Relaxed surfaces of TaAuO2F2 (Cmmm)

Miller indices refer to the conventional cell with roughly a = 6.7 Å, b = 8.8 Å, c = 3.1 Å. A slab's termination, or an adsorbate's site, needn't be the most stable one. Unless it was free, the lattice is the bulk crystal's, which may come from another functional.

A (010) slab (3 Au, 6 F, 6 O and 3 Ta atoms), relaxed in r2SCAN:
18
Lattice="3.1123 0 0 0 6.5867 0 0 0 27.9434" pbc="T T F"
F 0 0 7.494
Ta 0 0 9.369
O 1.556 1.26 9.383
Au 1.556 3.293 9.378
O 1.556 5.327 9.383
F 0 0 11.274
F 0 3.293 12.072
Au 1.556 0 13.972
O 1.556 2.04 13.972
Ta 0 3.293 13.972
O 1.556 4.547 13.972
F 0 3.293 15.871
F 0 0 16.67
Ta 0 0 18.575
O 1.556 1.26 18.56
Au 1.556 3.293 18.565
O 1.556 5.327 18.56
F 0 0 20.449
